Relaxed structures: BN on GeH

In the stack, the two sheets are strained by up to about 3% to share a cell.

The stack (B7Ge6H6N7), relaxed in r2SCAN+rVV10:
26
Lattice="6.774 0 0 -3.387 5.8665 0 0 0 20.4813" pbc="T T F"
H 0.001 0 6.985
H 3.387 1.956 6.986
H 0 3.911 6.986
Ge 0 0 8.52
Ge 3.387 1.956 8.521
Ge 0 3.911 8.52
Ge 2.258 0 9.297
Ge -1.128 1.955 9.296
Ge 2.257 3.912 9.296
H 2.257 0.001 10.831
H -1.128 1.955 10.83
H 2.258 3.911 10.83
B 0.31 0.17 13.476
N 3.213 0.729 13.483
B 4.665 1.008 13.482
N 0.794 1.567 13.475
B 2.246 1.846 13.48
N 5.148 2.405 13.488
B -0.174 2.684 13.479
N 2.729 3.242 13.488
B 4.181 3.522 13.484
N 0.31 4.081 13.476
B 1.762 4.36 13.479
N -2.11 4.919 13.479
B -0.658 5.198 13.478
N 2.245 5.757 13.479
